Relaxed structures from a DFT study of Al(NMe2)3 adsorbed on amorphous HfO2 with 6.7 OH per nm²

They can include metastable forms and reference structures, such as a clean host or a free molecule. Learned potentials proposed many of the starting structures, and made any amorphous part.

A slab (AlC6H32Hf28N3O63), relaxed in r2SCAN+rVV10 with the first 49 atoms held:
133
Lattice="11.0452 0 0 -0.3012 10.8186 0 0 0 37" pbc="T T F"
H 3.936 6.808 5
O 4.146 7.473 5.655
H 0.503 1.544 6.021
H 2.618 3.776 6.006
O 1.034 0.885 6.479
O 1.971 3.436 6.627
H 6.892 8.544 6.691
O 1.544 9.102 6.869
O 9.528 8.735 7.066
Hf 3.057 7.979 7.209
H 4.377 10.627 7.22
O 2.018 6.307 7.3
O 4.565 9.685 7.311
O 6.901 8.257 7.61
Hf -0.088 9.996 7.559
O 10.165 4.413 7.75
Hf 2.333 1.742 7.914
O 4.261 1.958 7.916
Hf 1.026 4.792 7.981
H 6.879 6.044 7.958
O 9.872 0.572 8.287
O 6.962 5.309 8.578
O 7.571 2.533 8.751
Hf 8.725 8.243 8.782
O 1.72 0.124 8.932
Hf 5.617 9.168 9.042
O 1.548 3.061 9.13
Hf 8.717 4.309 9.109
O 3.958 7.954 9.117
Hf 5.618 2.347 9.356
O 9.403 6.454 9.389
O 10.53 9.066 9.431
O 5.564 0.263 9.567
Hf 8.797 1.012 9.78
O 7.66 9.826 9.836
O 0.983 5.385 9.872
O 5.046 4.194 9.951
O 6.887 7.56 9.973
O 9.74 2.813 10.215
Hf 6.206 5.764 10.69
O 1.466 8.172 10.661
Hf 0.733 10.249 10.7
Hf -0.152 6.857 10.828
Hf 0.517 3.438 10.92
O 7.726 4.499 10.956
O 4.279 2.079 11.061
O 6.846 1.814 11.203
Hf 3.387 7.977 11.179
O 5.192 9.052 11.168
O 9.972 0.18 11.258
O 1.007 1.493 11.365
O 4.186 6.137 11.353
Hf 5.148 0.303 11.646
O 10.282 5.044 11.6
O 2.789 10.193 11.575
Hf 7.385 8.693 11.747
Hf 4.044 3.953 11.821
O 9.409 8.111 11.809
O 2.064 4.052 12.119
O 6.779 6.878 12.452
O 6.714 10.469 12.475
Hf 7.465 3.165 12.583
O 5.806 4.341 12.623
O 0.449 9.916 12.73
O 0.397 6.866 12.925
Hf 10.77 1.064 12.995
O -0.055 3.158 13.186
O 8.846 1.76 13.3
O 3.026 8.107 13.257
O 4.501 0.031 13.57
Hf 10.283 5.166 13.588
O 3.834 2.705 13.652
O 8.307 4.736 13.837
Hf 10.175 8.607 13.753
Hf 2.261 10.072 13.755
O 7.896 8.737 13.882
O 6.51 1.913 14.018
Hf 1.885 3.317 14.045
H 5.637 5.111 13.99
Hf 7.859 0.174 14.141
O 1.518 1.217 14.11
O 3.262 5.138 14.141
Hf 7.498 6.657 14.345
Hf 1.981 6.799 14.429
O 9.581 10.519 14.385
O 9.525 6.848 14.64
O 0.804 4.991 14.835
Hf 4.779 1.536 14.928
O 5.776 5.581 14.875
O 0.993 8.641 14.854
O 3.355 0.054 15.729
O 6.48 0.089 15.732
O 2.762 3.24 16.011
Hf 4.094 5.015 16.006
H 5.941 10.038 16.07
H 2.599 0.368 16.236
O 2.938 6.664 16.185
O 5.284 3.142 16.286
H 6.227 3.342 16.263
O 7.15 7.353 16.277
H 7.9 7.788 16.688
H 2.202 3.16 16.787
H 6.19 6.505 17.084
O 5.446 5.941 17.476
H 3.127 7.673 17.474
H 5.321 8.576 17.526
H 4.115 9.863 17.76
H 1.443 5.805 17.907
H 1.266 4.069 18.128
C 4.561 8.97 18.204
N 3.244 4.822 18.374
N 3.529 7.931 18.415
C 1.795 4.96 18.499
H 3.236 2.703 18.573
Al 4.4 6.23 18.837
H 2.036 9.339 18.931
H 4.762 3.481 18.978
C 3.679 3.59 19.046
H 5.028 9.216 19.159
C 2.47 8.412 19.313
H 1.682 7.664 19.391
H 1.475 5.077 19.545
H 7.086 6.507 19.844
H 3.391 3.579 20.106
H 2.888 8.595 20.304
N 5.103 6.284 20.483
C 6.512 6.406 20.769
H 6.902 5.525 21.304
H 3.252 5.986 21.431
H 6.734 7.284 21.398
C 4.313 6.102 21.676
H 4.614 5.204 22.241
H 4.396 6.954 22.371

A slab (AlC6H32Hf28N3O63), relaxed in r2SCAN+rVV10 with the first 49 atoms held:
133
Lattice="11.0452 0 0 -0.3012 10.8186 0 0 0 37" pbc="T T F"
H 3.936 6.808 5
O 4.146 7.473 5.655
H 0.503 1.544 6.021
H 2.618 3.776 6.006
O 1.034 0.885 6.479
O 1.971 3.436 6.627
H 6.892 8.544 6.691
O 1.544 9.102 6.869
O 9.528 8.735 7.066
Hf 3.057 7.979 7.209
H 4.377 10.627 7.22
O 2.018 6.307 7.3
O 4.565 9.685 7.311
O 6.901 8.257 7.61
Hf -0.088 9.996 7.559
O 10.165 4.413 7.75
Hf 2.333 1.742 7.914
O 4.261 1.958 7.916
Hf 1.026 4.792 7.981
H 6.879 6.044 7.958
O 9.872 0.572 8.287
O 6.962 5.309 8.578
O 7.571 2.533 8.751
Hf 8.725 8.243 8.782
O 1.72 0.124 8.932
Hf 5.617 9.168 9.042
O 1.548 3.061 9.13
Hf 8.717 4.309 9.109
O 3.958 7.954 9.117
Hf 5.618 2.347 9.356
O 9.403 6.454 9.389
O 10.53 9.066 9.431
O 5.564 0.263 9.567
Hf 8.797 1.012 9.78
O 7.66 9.826 9.836
O 0.983 5.385 9.872
O 5.046 4.194 9.951
O 6.887 7.56 9.973
O 9.74 2.813 10.215
Hf 6.206 5.764 10.69
O 1.466 8.172 10.661
Hf 0.733 10.249 10.7
Hf -0.152 6.857 10.828
Hf 0.517 3.438 10.92
O 7.726 4.499 10.956
O 4.279 2.079 11.061
O 6.846 1.814 11.203
Hf 3.387 7.977 11.179
O 5.192 9.052 11.168
O 9.971 0.168 11.258
O 0.998 1.485 11.344
O 4.183 6.125 11.344
Hf 5.155 0.302 11.641
O 10.276 5.044 11.575
O 2.795 10.176 11.554
Hf 4.031 3.977 11.797
O 9.408 8.121 11.783
Hf 7.382 8.678 11.762
O 2.072 3.95 12.139
O 6.791 6.861 12.504
O 6.694 10.454 12.49
Hf 7.497 3.139 12.591
O 5.805 4.279 12.572
O 0.461 9.923 12.733
O 0.413 6.878 12.89
Hf 10.779 1.064 12.98
O -0.082 3.156 13.186
O 8.858 1.728 13.255
O 3.046 8.13 13.277
O 4.434 0.17 13.528
Hf 10.208 5.167 13.55
Hf 10.152 8.631 13.728
O 8.295 4.676 13.846
Hf 2.272 10.117 13.757
H 5.852 4.836 13.863
O 7.941 8.783 13.879
O 3.212 5.249 14.012
Hf 7.888 0.154 14.14
O 1.553 1.239 14.077
O 6.569 1.914 14.083
O 3.876 2.891 14.053
Hf 1.839 3.317 14.103
Hf 1.9 6.818 14.359
O 9.617 10.543 14.401
Hf 7.397 6.719 14.475
O 9.46 6.869 14.509
O 0.727 5.05 14.794
O 5.911 5.244 14.809
H 5.111 7.898 14.921
O 0.978 8.619 14.868
Hf 4.911 1.452 15.088
O 5.889 7.825 15.492
Hf 4.18 4.652 15.72
O 3.113 10.757 15.705
O 6.196 10.757 15.701
H 5.973 9.814 15.85
H 8.142 3.454 15.951
O 2.332 3.579 16.177
O 2.887 6.415 16.206
H 2.794 0.048 16.431
O 4.964 2.919 16.473
H 1.654 4.203 16.469
H 9.608 5.059 16.546
H 5.362 6.663 16.701
H 7.955 1.906 16.807
H 10.164 6.706 16.771
H 8.662 8.518 16.769
C 8.159 2.974 16.931
N 8.051 6.477 16.872
H 2.977 6.934 17.008
C 9.423 5.975 17.102
O 5.24 5.828 17.248
H 6.201 3.304 17.275
H 9.141 3.087 17.391
C 8.046 7.865 17.404
H 7.038 8.275 17.43
N 7.112 3.561 17.796
Al 6.844 5.493 17.953
H 9.608 5.782 18.171
H 8.465 7.9 18.418
H 6.766 1.765 18.85
C 7.025 2.804 19.066
H 7.982 2.83 19.587
H 5.093 7.065 19.579
H 6.265 3.249 19.707
N 6.849 5.924 19.699
H 8.652 4.949 20.179
C 5.92 6.875 20.267
H 6.398 7.843 20.494
C 7.933 5.651 20.611
H 8.496 6.562 20.88
H 5.489 6.506 21.21
H 7.575 5.212 21.556

A slab (AlC6H32Hf28N3O63), relaxed in r2SCAN+rVV10 with the first 49 atoms held:
133
Lattice="11.0452 0 0 -0.3012 10.8186 0 0 0 37" pbc="T T F"
H 3.936 6.808 5
O 4.146 7.473 5.655
H 0.503 1.544 6.021
H 2.618 3.776 6.006
O 1.034 0.885 6.479
O 1.971 3.436 6.627
H 6.892 8.544 6.691
O 1.544 9.102 6.869
O 9.528 8.735 7.066
Hf 3.057 7.979 7.209
H 4.377 10.627 7.22
O 2.018 6.307 7.3
O 4.565 9.685 7.311
O 6.901 8.257 7.61
Hf -0.088 9.996 7.559
O 10.165 4.413 7.75
Hf 2.333 1.742 7.914
O 4.261 1.958 7.916
Hf 1.026 4.792 7.981
H 6.879 6.044 7.958
O 9.872 0.572 8.287
O 6.962 5.309 8.578
O 7.571 2.533 8.751
Hf 8.725 8.243 8.782
O 1.72 0.124 8.932
Hf 5.617 9.168 9.042
O 1.548 3.061 9.13
Hf 8.717 4.309 9.109
O 3.958 7.954 9.117
Hf 5.618 2.347 9.356
O 9.403 6.454 9.389
O 10.53 9.066 9.431
O 5.564 0.263 9.567
Hf 8.797 1.012 9.78
O 7.66 9.826 9.836
O 0.983 5.385 9.872
O 5.046 4.194 9.951
O 6.887 7.56 9.973
O 9.74 2.813 10.215
Hf 6.206 5.764 10.69
O 1.466 8.172 10.661
Hf 0.733 10.249 10.7
Hf -0.152 6.857 10.828
Hf 0.517 3.438 10.92
O 7.726 4.499 10.956
O 4.279 2.079 11.061
O 6.846 1.814 11.203
Hf 3.387 7.977 11.179
O 5.192 9.052 11.168
O 9.924 0.168 11.28
O 0.964 1.469 11.339
O 4.177 6.117 11.335
O 2.785 10.179 11.549
O 10.293 5.036 11.589
Hf 5.153 0.306 11.652
Hf 7.394 8.723 11.734
Hf 4.04 4.001 11.791
O 9.41 8.089 11.8
O 2.097 3.875 12.157
O 6.763 6.877 12.445
O 6.686 10.46 12.493
Hf 7.469 3.117 12.597
O 5.787 4.298 12.629
O 0.436 9.895 12.727
O 0.399 6.849 12.92
Hf 10.765 1.061 12.996
O -0.06 3.153 13.209
O 3.017 8.103 13.245
O 8.86 1.767 13.33
O 4.432 0.086 13.544
Hf 10.257 5.136 13.574
O 8.285 4.723 13.793
Hf 10.155 8.601 13.764
O 7.914 8.734 13.829
Hf 2.238 10.078 13.764
O 6.492 1.882 13.962
H 5.761 4.935 13.96
O 3.225 5.197 14.026
O 1.548 1.206 14.078
Hf 7.868 0.153 14.176
Hf 1.893 3.295 14.159
O 3.898 2.826 14.289
Hf 7.457 6.625 14.284
Hf 1.942 6.778 14.369
O 9.604 10.505 14.386
O 9.466 6.823 14.625
O 0.761 5.029 14.822
O 5.868 5.392 14.879
O 0.982 8.606 14.862
Hf 4.993 1.248 15.107
H 6.557 8.64 15.629
O 3.07 10.69 15.725
O 6.267 10.772 15.7
Hf 4.184 4.631 15.844
O 6.791 7.763 15.994
O 2.938 6.439 16.182
O 2.341 3.567 16.256
H 2.705 0.059 16.392
O 5.053 2.749 16.584
H 1.66 4.154 16.606
H 7.697 5.206 16.741
H 10.139 10.516 16.867
H 2.986 6.805 17.067
H 4.574 8.401 17.141
H 8.777 0.051 17.322
H 0.023 8.292 17.278
H 6.202 10.031 17.328
H 5.457 2.946 17.433
O 4.854 5.23 17.607
Al 7.522 8.044 17.615
C 9.37 10.315 17.625
C 7.92 5.228 17.812
N 9.094 8.901 17.752
H 9.01 5.119 17.936
H 5.587 5.781 17.938
C 10.307 8.166 18.061
C 4.777 8.819 18.125
N 6.152 9.371 18.14
H 7.452 4.326 18.233
H 10.1 7.097 18.152
H 4.05 9.607 18.332
N 7.389 6.425 18.443
H 9.727 10.749 18.576
H 4.693 8.031 18.875
H 10.751 8.5 19.014
C 6.401 10.131 19.38
H 7.426 10.495 19.391
H 6.01 0.156 19.456
C 7.57 6.354 19.882
H 8.627 6.239 20.175
H 6.249 9.48 20.241
H 7.02 5.502 20.307
H 7.195 7.259 20.368

A slab (AlC6H32Hf28N3O63), relaxed in r2SCAN+rVV10 with the first 49 atoms held:
133
Lattice="11.0452 0 0 -0.3012 10.8186 0 0 0 37" pbc="T T F"
H 3.936 6.808 5
O 4.146 7.473 5.655
H 0.503 1.544 6.021
H 2.618 3.776 6.006
O 1.034 0.885 6.479
O 1.971 3.436 6.627
H 6.892 8.544 6.691
O 1.544 9.102 6.869
O 9.528 8.735 7.066
Hf 3.057 7.979 7.209
H 4.377 10.627 7.22
O 2.018 6.307 7.3
O 4.565 9.685 7.311
O 6.901 8.257 7.61
Hf -0.088 9.996 7.559
O 10.165 4.413 7.75
Hf 2.333 1.742 7.914
O 4.261 1.958 7.916
Hf 1.026 4.792 7.981
H 6.879 6.044 7.958
O 9.872 0.572 8.287
O 6.962 5.309 8.578
O 7.571 2.533 8.751
Hf 8.725 8.243 8.782
O 1.72 0.124 8.932
Hf 5.617 9.168 9.042
O 1.548 3.061 9.13
Hf 8.717 4.309 9.109
O 3.958 7.954 9.117
Hf 5.618 2.347 9.356
O 9.403 6.454 9.389
O 10.53 9.066 9.431
O 5.564 0.263 9.567
Hf 8.797 1.012 9.78
O 7.66 9.826 9.836
O 0.983 5.385 9.872
O 5.046 4.194 9.951
O 6.887 7.56 9.973
O 9.74 2.813 10.215
Hf 6.206 5.764 10.69
O 1.466 8.172 10.661
Hf 0.733 10.249 10.7
Hf -0.152 6.857 10.828
Hf 0.517 3.438 10.92
O 7.726 4.499 10.956
O 4.279 2.079 11.061
O 6.846 1.814 11.203
Hf 3.387 7.977 11.179
O 5.192 9.052 11.168
O 9.976 0.156 11.248
O 0.996 1.478 11.336
O 4.179 6.132 11.342
Hf 5.179 0.316 11.625
O 10.3 5.06 11.609
O 2.792 10.208 11.555
Hf 7.37 8.694 11.738
Hf 4.045 3.966 11.835
O 9.398 8.099 11.792
O 2.07 3.971 12.125
O 6.739 6.89 12.469
O 6.723 10.472 12.464
Hf 7.498 3.149 12.597
O 5.82 4.301 12.609
O 0.459 9.866 12.754
Hf 10.774 1.049 12.969
O 0.379 6.918 12.977
O -0.068 3.142 13.171
O 8.862 1.729 13.271
O 2.985 8.142 13.256
O 4.534 0.043 13.527
Hf 10.245 5.158 13.591
Hf 10.096 8.584 13.735
Hf 2.31 10.134 13.721
O 3.858 2.735 13.829
O 8.302 4.688 13.833
O 7.931 8.76 13.832
O 1.53 1.218 14.043
O 6.561 1.901 14.049
H 5.781 4.886 13.952
O 3.301 5.201 13.96
Hf 7.881 0.153 14.138
Hf 1.879 3.28 14.067
Hf 2.037 6.7 14.363
Hf 7.419 6.694 14.379
O 9.603 10.511 14.372
O 9.456 6.831 14.604
O 0.795 4.976 14.79
O 5.872 5.354 14.86
Hf 4.854 1.443 14.979
O 1.077 8.747 15.077
O 3.337 0.119 15.644
O 6.208 10.817 15.711
Hf 4.163 4.938 15.907
O 6.696 7.649 15.981
H 10.565 0.75 16.079
O 2.578 3.486 16.12
H 6.1 9.912 16.051
H 2.543 0.33 16.238
O 2.85 6.449 16.15
O 5.158 3.003 16.416
H 6.101 3.159 16.54
H 1.856 3.892 16.616
H 6.148 7.151 16.611
H 0.486 2.108 16.681
H 4.001 8.879 16.65
Al 0.808 9.204 16.808
C 0.094 1.11 16.928
H 0.012 6.403 16.883
H 9.314 6.512 17.126
N 1.173 0.19 17.253
H 2.375 7.465 17.326
N 10.355 8.339 17.349
C 10.282 6.902 17.474
O 5.023 5.716 17.562
C 3.738 8.825 17.703
H 10.454 1.248 17.779
N 2.322 8.388 17.825
H 8.312 8.653 17.766
H 9.358 10.053 18.048
H 5.693 5.242 18.058
C 9.302 8.966 18.123
H 4.379 8.086 18.188
H 3.884 9.805 18.152
H 2.125 1.686 18.395
C 1.791 0.644 18.493
H 10.395 6.57 18.523
H 2.669 0.051 18.744
C 1.997 8.115 19.241
H 9.362 8.705 19.195
H 1.096 0.601 19.347
H 0.957 7.805 19.327
H 2.65 7.327 19.626
H 2.144 9.014 19.838

A slab (AlC6H32Hf28N3O63), relaxed in r2SCAN+rVV10 with the first 49 atoms held:
133
Lattice="11.0452 0 0 -0.3012 10.8186 0 0 0 37" pbc="T T F"
H 3.936 6.808 5
O 4.146 7.473 5.655
H 0.503 1.544 6.021
H 2.618 3.776 6.006
O 1.034 0.885 6.479
O 1.971 3.436 6.627
H 6.892 8.544 6.691
O 1.544 9.102 6.869
O 9.528 8.735 7.066
Hf 3.057 7.979 7.209
H 4.377 10.627 7.22
O 2.018 6.307 7.3
O 4.565 9.685 7.311
O 6.901 8.257 7.61
Hf -0.088 9.996 7.559
O 10.165 4.413 7.75
Hf 2.333 1.742 7.914
O 4.261 1.958 7.916
Hf 1.026 4.792 7.981
H 6.879 6.044 7.958
O 9.872 0.572 8.287
O 6.962 5.309 8.578
O 7.571 2.533 8.751
Hf 8.725 8.243 8.782
O 1.72 0.124 8.932
Hf 5.617 9.168 9.042
O 1.548 3.061 9.13
Hf 8.717 4.309 9.109
O 3.958 7.954 9.117
Hf 5.618 2.347 9.356
O 9.403 6.454 9.389
O 10.53 9.066 9.431
O 5.564 0.263 9.567
Hf 8.797 1.012 9.78
O 7.66 9.826 9.836
O 0.983 5.385 9.872
O 5.046 4.194 9.951
O 6.887 7.56 9.973
O 9.74 2.813 10.215
Hf 6.206 5.764 10.69
O 1.466 8.172 10.661
Hf 0.733 10.249 10.7
Hf -0.152 6.857 10.828
Hf 0.517 3.438 10.92
O 7.726 4.499 10.956
O 4.279 2.079 11.061
O 6.846 1.814 11.203
Hf 3.387 7.977 11.179
O 5.192 9.052 11.168
O 9.963 0.166 11.262
O 0.986 1.48 11.34
O 4.178 6.115 11.337
O 2.795 10.168 11.547
Hf 5.171 0.303 11.636
O 10.284 5.04 11.586
Hf 4.029 3.997 11.771
O 9.413 8.113 11.774
Hf 7.38 8.667 11.765
O 2.087 3.874 12.154
O 6.802 6.842 12.487
O 6.694 10.447 12.491
Hf 7.482 3.136 12.61
O 5.768 4.255 12.631
O 0.458 9.914 12.73
O 0.411 6.87 12.892
Hf 10.777 1.065 12.983
O -0.084 3.155 13.208
O 3.02 8.111 13.248
O 8.853 1.731 13.255
O 4.405 0.188 13.511
Hf 10.194 5.162 13.565
Hf 10.15 8.62 13.724
Hf 2.259 10.092 13.745
O 8.281 4.665 13.841
H 5.824 4.867 13.926
O 7.976 8.787 13.858
O 3.194 5.189 13.996
Hf 7.904 0.138 14.14
O 1.556 1.23 14.077
O 6.551 1.877 14.08
Hf 1.826 3.309 14.135
O 3.87 2.863 14.272
Hf 1.906 6.81 14.348
O 9.634 10.541 14.402
Hf 7.381 6.74 14.495
O 9.455 6.869 14.521
O 0.728 5.054 14.808
O 5.879 5.279 14.88
O 0.989 8.598 14.869
Hf 4.944 1.316 15.106
O 5.96 7.98 15.308
H 5.098 7.586 15.476
O 6.18 10.64 15.642
Hf 4.164 4.569 15.696
H 5.982 9.657 15.659
O 3.11 10.665 15.699
H 8.2 3.321 15.914
O 3.035 6.44 16.143
O 2.312 3.599 16.244
H 2.5 10.726 16.439
O 5.056 2.804 16.549
H 9.528 4.936 16.51
H 1.628 4.205 16.556
H 7.931 1.751 16.693
N 7.959 6.342 16.844
H 10.073 6.588 16.776
H 8.528 8.401 16.829
C 8.206 2.802 16.874
H 3.145 6.976 16.93
H 5.929 3.045 17.092
C 9.335 5.843 17.08
H 9.23 2.792 17.275
C 7.933 7.704 17.439
O 5.123 5.41 17.502
H 6.917 8.089 17.487
N 7.253 3.405 17.798
Al 6.878 5.228 17.956
H 9.505 5.622 18.146
H 4.603 5.354 18.311
H 8.365 7.699 18.447
H 6.73 1.581 18.733
C 7.127 2.572 18.994
H 8.094 2.414 19.491
H 5.346 7.175 19.49
H 6.451 3.037 19.714
N 6.883 5.75 19.694
H 8.534 4.568 20.236
C 6.109 6.856 20.207
H 6.73 7.742 20.423
C 7.925 5.387 20.626
H 8.606 6.23 20.841
H 5.595 6.596 21.147
H 7.516 5.059 21.595

A slab (AlC6H32Hf28N3O63), relaxed in r2SCAN+rVV10 with the first 49 atoms held:
133
Lattice="11.0452 0 0 -0.3012 10.8186 0 0 0 37" pbc="T T F"
H 3.936 6.808 5
O 4.146 7.473 5.655
H 0.503 1.544 6.021
H 2.618 3.776 6.006
O 1.034 0.885 6.479
O 1.971 3.436 6.627
H 6.892 8.544 6.691
O 1.544 9.102 6.869
O 9.528 8.735 7.066
Hf 3.057 7.979 7.209
H 4.377 10.627 7.22
O 2.018 6.307 7.3
O 4.565 9.685 7.311
O 6.901 8.257 7.61
Hf -0.088 9.996 7.559
O 10.165 4.413 7.75
Hf 2.333 1.742 7.914
O 4.261 1.958 7.916
Hf 1.026 4.792 7.981
H 6.879 6.044 7.958
O 9.872 0.572 8.287
O 6.962 5.309 8.578
O 7.571 2.533 8.751
Hf 8.725 8.243 8.782
O 1.72 0.124 8.932
Hf 5.617 9.168 9.042
O 1.548 3.061 9.13
Hf 8.717 4.309 9.109
O 3.958 7.954 9.117
Hf 5.618 2.347 9.356
O 9.403 6.454 9.389
O 10.53 9.066 9.431
O 5.564 0.263 9.567
Hf 8.797 1.012 9.78
O 7.66 9.826 9.836
O 0.983 5.385 9.872
O 5.046 4.194 9.951
O 6.887 7.56 9.973
O 9.74 2.813 10.215
Hf 6.206 5.764 10.69
O 1.466 8.172 10.661
Hf 0.733 10.249 10.7
Hf -0.152 6.857 10.828
Hf 0.517 3.438 10.92
O 7.726 4.499 10.956
O 4.279 2.079 11.061
O 6.846 1.814 11.203
Hf 3.387 7.977 11.179
O 5.192 9.052 11.168
O 9.985 0.173 11.239
O 1.008 1.496 11.346
O 4.185 6.12 11.347
Hf 5.19 0.293 11.642
O 10.285 5.048 11.592
O 2.792 10.174 11.553
Hf 4.031 3.966 11.8
O 9.399 8.101 11.792
Hf 7.378 8.734 11.759
O 2.066 4.005 12.148
O 6.739 6.907 12.472
O 6.706 10.479 12.536
Hf 7.477 3.139 12.595
O 5.79 4.276 12.619
O 0.456 9.9 12.719
O 0.369 6.877 12.932
Hf 10.79 1.068 12.971
O 8.86 1.739 13.25
O -0.08 3.169 13.198
O 2.993 8.093 13.248
O 4.469 0.026 13.534
Hf 10.2 5.168 13.575
Hf 10.145 8.584 13.736
Hf 2.242 10.054 13.748
O 8.258 4.724 13.775
O 3.844 2.814 13.888
O 7.948 8.777 13.862
H 5.802 4.85 13.981
O 1.544 1.248 14.072
O 6.534 1.844 14.102
Hf 1.833 3.348 14.105
O 3.215 5.228 14.123
Hf 7.969 0.188 14.241
O 9.657 10.508 14.331
Hf 7.38 6.723 14.36
Hf 1.904 6.801 14.396
O 9.425 6.841 14.638
O 0.722 5.042 14.822
Hf 4.776 1.453 14.916
O 5.888 5.301 14.897
O 0.984 8.625 14.868
H 9.148 3.126 15.557
O 3.042 10.801 15.686
O 6.394 7.787 15.787
H 6.068 9.493 15.826
O 6.204 10.492 15.831
Hf 4.185 4.777 15.908
H 10.72 1.467 16.147
H 7.464 3.028 16.055
O 2.401 3.533 16.184
O 2.863 6.496 16.248
H 2.665 0.209 16.331
C 8.474 2.726 16.324
N 8.619 1.265 16.396
O 4.978 2.886 16.445
H 5.864 7.299 16.436
H 1.684 4.065 16.555
C 10.002 1.008 16.839
H 8.724 8.845 16.775
H 9.923 10.763 16.872
H 2.993 7.007 17.05
H 5.492 2.393 17.22
H 8.751 3.203 17.275
Al 7.329 0.282 17.373
O 4.909 5.7 17.541
H 10.178 1.435 17.836
C 8.574 8.74 17.854
H 5.646 5.303 18.013
H 8.174 7.726 18.011
H 4.251 10.783 17.964
N 6.095 1.381 18.244
H 9.565 8.782 18.336
N 7.679 9.755 18.362
C 4.861 0.723 18.688
H 4.044 1.452 18.781
H 7.493 2.788 18.962
C 6.563 2.309 19.272
H 5.818 3.098 19.451
H 4.981 0.231 19.662
C 7.437 9.573 19.773
H 6.961 8.602 19.987
H 6.743 1.812 20.235
H 6.779 10.353 20.162
H 8.369 9.607 20.36

A slab (AlC6H32Hf28N3O63), relaxed in r2SCAN+rVV10 with the first 49 atoms held:
133
Lattice="11.0452 0 0 -0.3012 10.8186 0 0 0 37" pbc="T T F"
H 3.936 6.808 5
O 4.146 7.473 5.655
H 0.503 1.544 6.021
H 2.618 3.776 6.006
O 1.034 0.885 6.479
O 1.971 3.436 6.627
H 6.892 8.544 6.691
O 1.544 9.102 6.869
O 9.528 8.735 7.066
Hf 3.057 7.979 7.209
H 4.377 10.627 7.22
O 2.018 6.307 7.3
O 4.565 9.685 7.311
O 6.901 8.257 7.61
Hf -0.088 9.996 7.559
O 10.165 4.413 7.75
Hf 2.333 1.742 7.914
O 4.261 1.958 7.916
Hf 1.026 4.792 7.981
H 6.879 6.044 7.958
O 9.872 0.572 8.287
O 6.962 5.309 8.578
O 7.571 2.533 8.751
Hf 8.725 8.243 8.782
O 1.72 0.124 8.932
Hf 5.617 9.168 9.042
O 1.548 3.061 9.13
Hf 8.717 4.309 9.109
O 3.958 7.954 9.117
Hf 5.618 2.347 9.356
O 9.403 6.454 9.389
O 10.53 9.066 9.431
O 5.564 0.263 9.567
Hf 8.797 1.012 9.78
O 7.66 9.826 9.836
O 0.983 5.385 9.872
O 5.046 4.194 9.951
O 6.887 7.56 9.973
O 9.74 2.813 10.215
Hf 6.206 5.764 10.69
O 1.466 8.172 10.661
Hf 0.733 10.249 10.7
Hf -0.152 6.857 10.828
Hf 0.517 3.438 10.92
O 7.726 4.499 10.956
O 4.279 2.079 11.061
O 6.846 1.814 11.203
Hf 3.387 7.977 11.179
O 5.192 9.052 11.168
O 9.946 0.17 11.268
O 0.981 1.473 11.33
O 4.183 6.12 11.334
Hf 5.169 0.308 11.646
O 10.275 5.036 11.573
O 2.792 10.182 11.556
Hf 4.035 4.001 11.788
O 9.399 8.11 11.782
Hf 7.38 8.674 11.763
O 2.089 3.886 12.136
O 6.78 6.857 12.51
O 6.707 10.446 12.492
Hf 7.462 3.141 12.601
O 5.778 4.285 12.629
O 0.448 9.901 12.717
O 0.397 6.857 12.889
Hf 10.776 1.065 12.973
O -0.076 3.152 13.182
O 3.014 8.102 13.244
O 8.854 1.759 13.299
O 4.463 0.048 13.55
Hf 10.206 5.144 13.552
Hf 10.156 8.607 13.719
O 8.262 4.706 13.839
Hf 2.243 10.069 13.754
O 7.93 8.754 13.898
O 6.489 1.86 13.967
H 5.783 4.894 14.001
O 3.181 5.191 14
Hf 7.899 0.166 14.143
O 1.555 1.213 14.056
Hf 1.84 3.31 14.123
O 3.876 2.837 14.221
Hf 1.918 6.777 14.349
O 9.62 10.527 14.358
Hf 7.431 6.674 14.461
O 9.466 6.841 14.523
O 0.716 5.032 14.801
O 0.967 8.606 14.848
O 5.858 5.313 14.93
Hf 4.915 1.326 15.059
H 5.673 8.7 15.339
O 6.58 0.045 15.746
O 6.08 7.907 15.708
O 3.088 10.689 15.708
Hf 4.124 4.614 15.82
O 2.93 6.445 16.146
O 2.294 3.506 16.201
H 2.757 0.02 16.417
H 8.992 9.736 16.462
O 5 2.729 16.577
H 1.628 4.059 16.624
H 6.559 10.352 16.608
H 8.382 4.478 16.781
H 10.075 6.144 16.888
N 7.995 6.557 16.945
H 9.694 7.854 16.911
H 2.923 6.838 17.02
H 8.916 0.414 17.314
H 6.738 4.881 17.316
C 9.386 6.887 17.302
C 7.782 5.167 17.391
Al 6.724 7.89 17.384
C 8.653 10.136 17.417
H 5.22 2.926 17.492
H 3.918 8.579 17.646
O 4.612 5.034 17.681
N 7.351 9.605 17.79
H 4.884 5.923 18.021
H 9.429 9.913 18.163
H 8.098 5.038 18.436
H 9.518 6.899 18.394
N 5.428 7.471 18.61
C 4.144 8.142 18.625
H 7.179 0.505 18.921
H 3.329 7.447 18.898
C 6.931 10.233 19.04
H 5.948 9.879 19.343
H 4.095 8.958 19.364
H 6.785 6.537 19.916
C 5.806 7.023 19.941
H 7.634 10.031 19.86
H 5.089 6.288 20.333
H 5.858 7.851 20.665
